Relaxed structures from a DFT study of SiH3 adsorbed on Si-terminated C54-TiSi2(111) precovered with 3.7 N(CH3)2 per nm²

They can include metastable forms and reference structures, such as a clean host or a free molecule. Learned potentials proposed many of the starting structures, and made any amorphous part.

A slab (C10H33N5Si49Ti24), relaxed in rev-vdW-DF2 with the first 30 atoms held:
121
Lattice="11.8869 0 0 -3.2621 11.4608 0 0 0 25" pbc="T T F"
Si 0.07 2.651 6
Si 6.014 2.651 6
Si 2.945 6.471 6
Si 8.889 6.471 6
Si -0.123 10.292 6
Si 5.82 10.292 6
Si 3.042 1.896 6.934
Si 8.986 1.896 6.934
Si -0.026 5.716 6.934
Si 5.917 5.716 6.934
Si 2.849 9.536 6.934
Si 8.792 9.536 6.934
Ti 5.072 0.384 7.256
Ti 11.016 0.384 7.256
Ti 2.004 4.204 7.256
Ti 7.947 4.204 7.256
Ti -1.065 8.024 7.256
Ti 4.879 8.024 7.256
Ti -0.968 3.448 8.19
Ti 4.975 3.448 8.19
Ti 1.907 7.269 8.19
Ti 7.85 7.269 8.19
Ti -1.162 11.089 8.19
Ti 4.782 11.089 8.19
Si 1.062 1.936 8.512
Si 7.005 1.936 8.512
Si 3.937 5.757 8.512
Si 9.88 5.757 8.512
Si 0.868 9.577 8.512
Si 6.812 9.577 8.512
Si 0.908 5.028 9.443
Si -2.139 8.838 9.442
Si 3.78 8.856 9.449
Si 3.979 1.2 9.452
Si 9.931 1.214 9.45
Si 6.846 5.021 9.452
Si 2.923 3.465 9.714
Si 8.86 3.458 9.721
Si -0.14 7.282 9.734
Si 5.798 7.282 9.747
Si 2.723 11.104 9.733
Si 8.679 11.08 9.707
Si 8.789 6.54 10.542
Si -0.046 2.692 10.565
Si 5.893 2.7 10.552
Si 2.85 6.531 10.594
Si 5.709 10.331 10.591
Si -0.237 10.371 10.563
Ti 1.978 1.184 11.134
Ti 7.921 1.168 11.099
Ti -1.079 4.997 11.117
Ti 1.782 8.826 11.108
Ti 7.773 8.823 11.112
Ti 4.882 4.997 11.199
Ti 10.939 0.395 11.862
Ti 1.817 4.152 11.88
Ti 4.998 0.421 11.993
Ti 7.905 4.193 11.985
Ti -1.125 8.03 11.999
Ti 4.761 8.001 12.025
Si 9.928 2.678 12.139
Si 3.886 2.749 12.193
Si 0.949 6.518 12.185
Si 6.831 6.553 12.199
Si -2.194 10.379 12.215
Si 3.769 10.354 12.157
Si 6.183 2.541 12.932
Si 9.129 6.24 12.895
Si 0.136 10.044 12.911
Si 6.19 10.153 13.028
Si 3.174 6.065 13.14
Si 0.269 2.481 13.182
H 4.392 7.713 13.878
N 7.339 3.329 14.11
N -1.905 7.257 14.124
N 0.936 11.158 14.101
H 8.426 1.494 14.235
H 2.557 1.042 14.271
H 8.486 8.753 14.306
H 6.27 5.104 14.549
H -0.443 5.744 14.469
H 2.471 9.74 14.482
Si 5.461 8.658 14.628
C 8.212 2.386 14.84
H 10.905 0.519 14.852
C 3.359 0.617 14.887
N 0.22 2.247 14.922
N 3.029 5.796 14.896
C 9.228 8.233 14.926
C 6.947 4.395 15.039
C -1.002 6.512 15.021
C 1.928 10.538 15.001
H 9.17 2.879 15.082
H 4.225 4.081 15.064
H 1.834 7.515 15.082
H 3.98 1.444 15.275
H 1.353 3.974 15.28
H -1.964 8.986 15.338
H 2.66 11.297 15.328
H 7.849 4.943 15.365
H 6.302 7.707 15.432
H -0.287 7.213 15.477
C 11.477 1.12 15.578
H 4.532 9.323 15.6
H 2.906 0.087 15.747
C 3.836 4.898 15.689
C 2.405 6.819 15.713
H 7.724 2.067 15.781
C 0.891 3.145 15.838
H -1.576 6.023 15.833
H 8.71 7.734 15.765
H 6.458 3.974 15.936
H 1.433 10.114 15.896
H 0.34 0.451 16.05
H 4.686 5.422 16.172
H 3.155 7.408 16.281
H 10.785 1.456 16.375
H 1.683 2.624 16.414
H 3.231 4.451 16.501
H 1.715 6.364 16.45
H 0.178 3.569 16.574

A slab (C10H33N5Si49Ti24), relaxed in rev-vdW-DF2 with the first 30 atoms held:
121
Lattice="11.8869 0 0 -3.2621 11.4608 0 0 0 25" pbc="T T F"
Si 0.07 2.651 6
Si 6.014 2.651 6
Si 2.945 6.471 6
Si 8.889 6.471 6
Si -0.123 10.292 6
Si 5.82 10.292 6
Si 3.042 1.896 6.934
Si 8.986 1.896 6.934
Si -0.026 5.716 6.934
Si 5.917 5.716 6.934
Si 2.849 9.536 6.934
Si 8.792 9.536 6.934
Ti 5.072 0.384 7.256
Ti 11.016 0.384 7.256
Ti 2.004 4.204 7.256
Ti 7.947 4.204 7.256
Ti -1.065 8.024 7.256
Ti 4.879 8.024 7.256
Ti -0.968 3.448 8.19
Ti 4.975 3.448 8.19
Ti 1.907 7.269 8.19
Ti 7.85 7.269 8.19
Ti -1.162 11.089 8.19
Ti 4.782 11.089 8.19
Si 1.062 1.936 8.512
Si 7.005 1.936 8.512
Si 3.937 5.757 8.512
Si 9.88 5.757 8.512
Si 0.868 9.577 8.512
Si 6.812 9.577 8.512
Si 3.976 1.208 9.446
Si 0.919 5.022 9.45
Si 6.865 5.034 9.45
Si -2.151 8.847 9.448
Si 9.93 1.2 9.453
Si 3.793 8.836 9.454
Si 2.918 3.462 9.728
Si 8.877 3.453 9.718
Si -0.139 7.275 9.718
Si 5.802 7.278 9.74
Si 2.734 11.087 9.711
Si 8.674 11.1 9.744
Si -0.045 2.724 10.569
Si 5.899 2.692 10.556
Si 2.839 6.545 10.582
Si 8.783 6.53 10.578
Si -0.248 10.328 10.582
Si 5.705 10.372 10.559
Ti 1.988 1.17 11.113
Ti 7.931 1.202 11.149
Ti -1.065 5.022 11.131
Ti 4.886 4.979 11.14
Ti 7.741 8.829 11.125
Ti 1.803 8.845 11.15
Ti 4.974 0.386 11.871
Ti 7.846 4.209 11.878
Ti -1.179 8.018 11.887
Ti 10.918 0.385 12.003
Ti 1.906 4.199 12.003
Ti 4.802 8.011 12.002
Si 3.951 2.678 12.141
Si 9.887 2.76 12.217
Si 6.888 6.517 12.199
Si 0.88 6.575 12.226
Si -2.151 10.335 12.221
Si 3.739 10.381 12.208
Si 0.32 2.353 12.916
Si 3.218 6.16 12.925
Si 6.045 10.018 12.904
Si 6.205 2.551 13.091
Si 9.179 6.3 13.151
Si 0.112 10.176 13.159
N 1.178 3.415 14.102
N 4.072 7.245 14.1
N 6.814 11.128 14.104
H 8.465 1.044 14.205
H -0.415 4.799 14.323
H 2.452 8.592 14.29
H 2.681 1.938 14.433
H 5.589 5.795 14.451
H 8.28 9.659 14.524
H 7.892 4.47 14.844
C 9.223 0.597 14.86
C 0.385 4.345 14.919
N 9.328 5.984 14.868
C 3.255 8.165 14.901
N 0.26 10.171 14.917
H 2.227 10.94 14.92
C 2.164 2.744 14.971
C 5.071 6.607 14.978
C 7.756 10.479 15.031
H -0.988 7.344 15.142
H 9.839 1.411 15.284
H 2.915 3.477 15.309
H 1.039 5.146 15.306
H 5.822 7.354 15.292
H 3.889 8.985 15.282
H -1.689 9.504 15.301
H 8.5 11.216 15.379
Si 5.967 2.642 15.474
C 8.545 4.99 15.562
C 1.43 10.655 15.625
H 8.714 0.073 15.69
C -1.689 6.742 15.74
H -0.066 3.815 15.78
H 2.806 7.637 15.765
C -0.834 9.932 15.833
H 1.665 2.315 15.863
H 4.584 6.189 15.879
H 7.22 10.072 15.911
H 4.707 2.004 15.955
H 5.883 4.044 15.99
H 9.19 4.229 16.046
H 4.443 0.078 16.237
H 7.09 1.988 16.229
H 7.906 5.439 16.348
H 1.819 9.881 16.315
H -1.155 10.873 16.327
H -1.1 6.071 16.394
H 9.624 7.42 16.402
H -0.532 9.23 16.634

A slab (C10H33N5Si49Ti24), relaxed in rev-vdW-DF2 with the first 30 atoms held:
121
Lattice="11.8869 0 0 -3.2621 11.4608 0 0 0 25" pbc="T T F"
Si 0.07 2.651 6
Si 6.014 2.651 6
Si 2.945 6.471 6
Si 8.889 6.471 6
Si -0.123 10.292 6
Si 5.82 10.292 6
Si 3.042 1.896 6.934
Si 8.986 1.896 6.934
Si -0.026 5.716 6.934
Si 5.917 5.716 6.934
Si 2.849 9.536 6.934
Si 8.792 9.536 6.934
Ti 5.072 0.384 7.256
Ti 11.016 0.384 7.256
Ti 2.004 4.204 7.256
Ti 7.947 4.204 7.256
Ti -1.065 8.024 7.256
Ti 4.879 8.024 7.256
Ti -0.968 3.448 8.19
Ti 4.975 3.448 8.19
Ti 1.907 7.269 8.19
Ti 7.85 7.269 8.19
Ti -1.162 11.089 8.19
Ti 4.782 11.089 8.19
Si 1.062 1.936 8.512
Si 7.005 1.936 8.512
Si 3.937 5.757 8.512
Si 9.88 5.757 8.512
Si 0.868 9.577 8.512
Si 6.812 9.577 8.512
Si 0.908 5.028 9.443
Si -2.139 8.837 9.442
Si 3.78 8.855 9.449
Si 3.979 1.199 9.452
Si 9.931 1.213 9.45
Si 6.846 5.021 9.452
Si 2.923 3.465 9.714
Si 8.86 3.458 9.721
Si -0.14 7.281 9.734
Si 5.798 7.282 9.747
Si 2.723 11.104 9.732
Si 8.679 11.08 9.707
Si 8.79 6.539 10.543
Si -0.047 2.691 10.565
Si 5.893 2.699 10.552
Si 2.85 6.531 10.595
Si 5.708 10.33 10.591
Si -0.237 10.37 10.562
Ti 1.978 1.183 11.135
Ti 7.92 1.167 11.099
Ti -1.079 4.996 11.118
Ti 1.781 8.825 11.107
Ti 7.773 8.822 11.112
Ti 4.882 4.995 11.199
Ti 10.937 0.393 11.862
Ti 1.816 4.15 11.881
Ti 4.999 0.42 11.994
Ti 7.906 4.193 11.985
Ti -1.124 8.029 11.998
Ti 4.76 7.999 12.026
Si 9.929 2.676 12.139
Si 3.886 2.747 12.192
Si 0.953 6.517 12.188
Si 6.832 6.552 12.199
Si -2.195 10.378 12.214
Si 3.769 10.352 12.157
Si 6.183 2.541 12.933
Si 9.131 6.239 12.897
Si 0.134 10.045 12.91
Si 6.188 10.149 13.028
Si 3.179 6.056 13.142
Si 0.269 2.477 13.183
H 4.387 7.709 13.877
N 7.342 3.326 14.11
N -1.903 7.259 14.123
N 0.938 11.153 14.102
H 8.426 1.49 14.232
H 2.566 1.046 14.275
H 8.484 8.751 14.304
H -0.439 5.749 14.469
H 2.464 9.725 14.478
H 6.276 5.103 14.553
Si 5.459 8.651 14.627
H 10.919 0.497 14.84
C 8.214 2.382 14.838
C 3.365 0.614 14.891
N 0.215 2.237 14.921
N 3.04 5.774 14.896
C 9.229 8.235 14.924
H 4.229 4.053 15.046
C 6.954 4.393 15.04
C -0.994 6.521 15.02
C 1.927 10.525 14.999
H 9.173 2.873 15.079
H 1.857 7.499 15.099
H 3.99 1.435 15.283
H 1.326 3.976 15.29
H -1.965 8.992 15.333
H 2.665 11.278 15.327
H 7.859 4.94 15.362
H 6.299 7.699 15.43
H -0.276 7.225 15.466
C 11.479 1.103 15.571
H 4.53 9.315 15.601
H 2.908 0.083 15.748
C 3.837 4.86 15.681
C 2.421 6.791 15.724
H 7.727 2.063 15.78
C 0.866 3.144 15.844
H -1.563 6.037 15.839
H 8.714 7.736 15.766
H 6.469 3.973 15.94
H 1.43 10.102 15.894
H 0.345 0.443 16.05
H 4.685 5.375 16.178
H 3.173 7.368 16.301
H 10.776 1.431 16.363
H 1.655 2.631 16.431
H 3.225 4.402 16.481
H 1.725 6.332 16.453
H 0.139 3.561 16.571

A slab (C10H33N5Si49Ti24), relaxed in rev-vdW-DF2 with the first 30 atoms held:
121
Lattice="11.8869 0 0 -3.2621 11.4608 0 0 0 25" pbc="T T F"
Si 0.07 2.651 6
Si 6.014 2.651 6
Si 2.945 6.471 6
Si 8.889 6.471 6
Si -0.123 10.292 6
Si 5.82 10.292 6
Si 3.042 1.896 6.934
Si 8.986 1.896 6.934
Si -0.026 5.716 6.934
Si 5.917 5.716 6.934
Si 2.849 9.536 6.934
Si 8.792 9.536 6.934
Ti 5.072 0.384 7.256
Ti 11.016 0.384 7.256
Ti 2.004 4.204 7.256
Ti 7.947 4.204 7.256
Ti -1.065 8.024 7.256
Ti 4.879 8.024 7.256
Ti -0.968 3.448 8.19
Ti 4.975 3.448 8.19
Ti 1.907 7.269 8.19
Ti 7.85 7.269 8.19
Ti -1.162 11.089 8.19
Ti 4.782 11.089 8.19
Si 1.062 1.936 8.512
Si 7.005 1.936 8.512
Si 3.937 5.757 8.512
Si 9.88 5.757 8.512
Si 0.868 9.577 8.512
Si 6.812 9.577 8.512
Si 0.912 5.016 9.447
Si 6.865 5.025 9.444
Si -2.158 8.841 9.433
Si 3.799 8.847 9.437
Si 3.983 1.211 9.451
Si 9.924 1.2 9.456
Si 2.919 3.46 9.719
Si 8.878 3.451 9.724
Si -0.147 7.277 9.689
Si 5.798 7.275 9.738
Si 2.727 11.103 9.748
Si 8.666 11.095 9.731
Si -0.057 2.726 10.583
Si 5.9 2.67 10.571
Si 2.859 6.532 10.567
Si 8.777 6.508 10.571
Si -0.201 10.379 10.587
Si 5.716 10.378 10.575
Ti 1.971 1.19 11.103
Ti -1.082 5.02 11.118
Ti 4.887 4.961 11.111
Ti 1.822 8.827 11.094
Ti 7.743 8.804 11.108
Ti 7.922 1.196 11.171
Ti 7.86 4.207 11.889
Ti -1.182 7.977 11.861
Ti 4.959 0.404 11.994
Ti 10.946 0.374 12.019
Ti 1.885 4.207 11.969
Ti 4.799 7.992 12.014
Si 3.943 2.699 12.143
Si -2.148 10.308 12.121
Si 9.895 2.742 12.222
Si 6.863 6.498 12.164
Si 0.904 6.556 12.153
Si 3.764 10.359 12.193
Si 0.372 2.349 12.94
Si 3.257 6.096 12.902
Si 0.23 9.834 12.918
Si 6.099 9.964 12.916
Si 6.215 2.582 13.124
Si 9.117 6.41 13.173
N 1.06 3.613 14.065
H -0.771 4.697 14.143
N 4.128 7.104 14.123
N 6.896 11.067 14.112
N 0.723 11.022 14.192
H 2.055 0.446 14.315
H 8.526 0.955 14.255
H 5.677 5.669 14.378
H 2.457 8.34 14.401
H 2.893 2.651 14.538
H 8.445 9.655 14.486
H 2.709 10.425 14.623
C 0.097 4.472 14.773
C 9.302 0.515 14.893
N 9.211 6.336 14.924
C 5.158 6.448 14.949
C 2.836 0.05 14.977
C 2.132 3.276 15.014
H 0.584 5.424 15.046
C 3.287 7.933 14.987
H -1.4 7.999 15.039
C 7.859 10.415 15.021
H 8.023 4.626 15.052
C 1.785 10.672 15.152
H 9.911 1.333 15.316
H 2.621 4.21 15.348
H 5.902 7.195 15.278
H 3.882 8.762 15.407
H 8.55 11.172 15.429
Si 6.031 2.664 15.515
H -0.86 10.689 15.581
H 3.17 0.837 15.666
H -0.251 3.973 15.698
C 8.566 5.315 15.715
C -1.9 7.277 15.705
H 5.552 11.434 15.726
H 5.244 0.075 15.8
H 4.697 5.985 15.841
H 2.875 7.338 15.826
H 1.482 9.828 15.802
H 1.729 2.756 15.905
H 7.33 9.931 15.865
H 4.719 2.147 16.024
H 6.12 4.03 16.116
H 7.087 1.849 16.207
H 9.3 4.719 16.295
H -1.121 6.764 16.305
H 7.843 5.744 16.438
H 9.344 7.84 16.412

A slab (C10H33N5Si49Ti24), relaxed in rev-vdW-DF2 with the first 30 atoms held:
121
Lattice="11.8869 0 0 -3.2621 11.4608 0 0 0 25" pbc="T T F"
Si 0.07 2.651 6
Si 6.014 2.651 6
Si 2.945 6.471 6
Si 8.889 6.471 6
Si -0.123 10.292 6
Si 5.82 10.292 6
Si 3.042 1.896 6.934
Si 8.986 1.896 6.934
Si -0.026 5.716 6.934
Si 5.917 5.716 6.934
Si 2.849 9.536 6.934
Si 8.792 9.536 6.934
Ti 5.072 0.384 7.256
Ti 11.016 0.384 7.256
Ti 2.004 4.204 7.256
Ti 7.947 4.204 7.256
Ti -1.065 8.024 7.256
Ti 4.879 8.024 7.256
Ti -0.968 3.448 8.19
Ti 4.975 3.448 8.19
Ti 1.907 7.269 8.19
Ti 7.85 7.269 8.19
Ti -1.162 11.089 8.19
Ti 4.782 11.089 8.19
Si 1.062 1.936 8.512
Si 7.005 1.936 8.512
Si 3.937 5.757 8.512
Si 9.88 5.757 8.512
Si 0.868 9.577 8.512
Si 6.812 9.577 8.512
Si 0.913 5.035 9.444
Si 6.85 5.026 9.447
Si 3.999 1.212 9.463
Si 9.927 1.199 9.457
Si -2.151 8.842 9.453
Si 3.793 8.855 9.452
Si 2.917 3.458 9.713
Si -0.144 7.289 9.733
Si 5.796 7.275 9.725
Si 2.723 11.097 9.723
Si 8.676 11.091 9.714
Si 8.853 3.46 9.758
Si 5.907 2.711 10.511
Si 8.771 6.54 10.522
Si -0.045 2.698 10.561
Si 2.82 6.525 10.571
Si 5.711 10.338 10.575
Si -0.241 10.363 10.557
Ti 1.982 1.192 11.132
Ti 7.921 1.163 11.102
Ti 1.786 8.835 11.095
Ti -1.059 5.014 11.15
Ti 4.868 5.013 11.175
Ti 7.75 8.825 11.165
Ti 10.887 0.366 11.885
Ti 1.817 4.206 11.855
Ti 4.759 8.032 11.893
Ti 4.988 0.405 11.97
Ti 7.876 4.255 12.028
Ti -1.12 8.065 11.979
Si 3.804 2.738 12.209
Si 0.952 6.552 12.232
Si 6.784 6.577 12.228
Si 3.772 10.343 12.164
Si -2.205 10.402 12.209
Si 9.867 2.645 12.327
Si 6.108 2.594 12.843
Si 9.097 6.373 12.871
Si 0.114 10.076 12.919
Si 0.359 2.448 13.12
Si 3.219 6.183 13.09
Si 6.042 10.157 13.169
H 7.815 4.338 14.109
N -1.952 7.362 14.131
N 1.037 11.091 14.107
H 8.362 8.788 14.298
H 2.766 1.08 14.386
Si 8.945 3.313 14.402
H 2.47 9.54 14.396
H -0.439 5.913 14.516
H 5.261 4.916 14.596
H 5.812 7.744 14.701
N 0.617 2.223 14.84
N 3.469 5.992 14.83
C 3.574 0.597 14.95
C 9.147 8.33 14.911
N 6.002 9.832 14.906
C 2.015 10.373 14.95
H 11.503 0.384 14.957
H 1.737 3.989 14.98
C -0.981 6.718 15.031
H 8.239 2.264 15.205
H 4.274 1.373 15.306
H 9.881 4.044 15.315
H 1.831 7.2 15.323
H -2.079 9.134 15.282
H 2.816 11.068 15.257
H 9.274 0.404 15.431
C 4.565 5.228 15.39
H -0.255 7.475 15.371
C 5.656 8.536 15.45
C 0.061 1.142 15.62
C 1.28 3.232 15.637
H 3.14 0.087 15.831
C 2.573 6.557 15.816
H 8.678 7.832 15.78
H 4.597 8.499 15.775
H 4.2 4.313 15.899
H -1.49 6.297 15.918
H 1.522 9.974 15.857
C 5.866 10.883 15.893
H 5.129 5.823 16.135
H 0.846 0.645 16.226
H 11.169 1.5 16.322
H 2.082 2.787 16.26
H 0.572 3.742 16.323
H 6.283 8.304 16.333
H 2.032 5.776 16.386
H 4.856 10.873 16.353
H 3.126 7.173 16.552
H 6.6 10.764 16.716

A slab (C10H30N5Si48Ti24), relaxed in rev-vdW-DF2 with the first 30 atoms held:
117
Lattice="11.8869 0 0 -3.2621 11.4608 0 0 0 25" pbc="T T F"
Si 0.07 2.651 6
Si 6.014 2.651 6
Si 2.945 6.471 6
Si 8.889 6.471 6
Si -0.123 10.292 6
Si 5.82 10.292 6
Si 3.042 1.896 6.934
Si 8.986 1.896 6.934
Si -0.026 5.716 6.934
Si 5.917 5.716 6.934
Si 2.849 9.536 6.934
Si 8.792 9.536 6.934
Ti 5.072 0.384 7.256
Ti 11.016 0.384 7.256
Ti 2.004 4.204 7.256
Ti 7.947 4.204 7.256
Ti -1.065 8.024 7.256
Ti 4.879 8.024 7.256
Ti -0.968 3.448 8.19
Ti 4.975 3.448 8.19
Ti 1.907 7.269 8.19
Ti 7.85 7.269 8.19
Ti -1.162 11.089 8.19
Ti 4.782 11.089 8.19
Si 1.062 1.936 8.512
Si 7.005 1.936 8.512
Si 3.937 5.757 8.512
Si 9.88 5.757 8.512
Si 0.868 9.577 8.512
Si 6.812 9.577 8.512
Si 6.86 5.016 9.45
Si -2.146 8.836 9.446
Si 3.98 1.203 9.454
Si 9.944 1.216 9.452
Si 0.916 5.027 9.451
Si 3.79 8.85 9.455
Si 2.922 3.461 9.728
Si 8.864 3.458 9.733
Si -0.144 7.278 9.742
Si 5.801 7.267 9.711
Si 2.718 11.1 9.735
Si 8.675 11.091 9.706
Si 5.715 10.335 10.54
Si -0.03 2.704 10.58
Si 5.891 2.72 10.565
Si 2.83 6.514 10.579
Si 8.78 6.538 10.566
Si -0.238 10.367 10.56
Ti 1.989 1.192 11.146
Ti 7.929 1.17 11.111
Ti -1.081 4.998 11.122
Ti 4.877 5.022 11.139
Ti 1.784 8.81 11.118
Ti 7.749 8.823 11.098
Ti 10.934 0.409 11.872
Ti 1.871 4.196 11.913
Ti 4.76 8.024 11.88
Ti 4.968 0.403 12.002
Ti 7.869 4.199 12.003
Ti -1.155 8.028 12.002
Si 3.684 10.325 12.147
Si 9.919 2.687 12.157
Si 3.931 2.77 12.233
Si 0.915 6.511 12.199
Si 6.816 6.573 12.209
Si -2.204 10.386 12.188
Si 6.254 2.395 12.919
Si 9.141 6.196 12.922
Si 0.11 10.034 12.915
Si 6.001 10.205 12.899
Si 3.226 6.291 13.137
Si 0.296 2.482 13.198
N 7.16 3.414 14.117
N -1.95 7.315 14.112
N 0.946 11.099 14.122
H 2.616 1.039 14.317
H 8.301 8.665 14.251
H 8.59 1.859 14.41
H 5.631 4.871 14.376
H -0.411 5.904 14.498
H 2.416 9.598 14.473
H 11.578 0.113 14.684
C 3.403 0.575 14.925
N 0.19 2.145 14.93
N 3.509 6.23 14.869
H 4.605 8.027 14.858
C 9.09 8.242 14.885
C 8.136 2.695 14.961
C 6.416 4.368 14.956
C -0.961 6.699 15.018
C 1.923 10.426 15.001
H 2.612 4.359 15.134
H 4.052 1.376 15.322
H 8.941 3.385 15.269
H 7.109 5.133 15.348
H -2.179 9.07 15.274
H 2.697 11.145 15.321
H -0.234 7.462 15.351
C 11.607 0.885 15.47
H 0.503 4.144 15.473
C 4.225 7.277 15.57
C 3.002 5.193 15.737
H 8.621 7.718 15.74
H 2.933 0.049 15.778
H 5.952 3.845 15.813
H 10.588 0.971 15.901
H 7.641 2.297 15.867
C 0.259 3.182 15.937
H -1.461 6.269 15.908
H 1.418 10.023 15.901
H 5.092 6.868 16.129
H 0.391 0.526 16.277
H 3.573 7.797 16.302
H 3.805 4.793 16.388
H 2.194 5.561 16.402
H -0.712 3.293 16.464
H 1.026 2.961 16.708
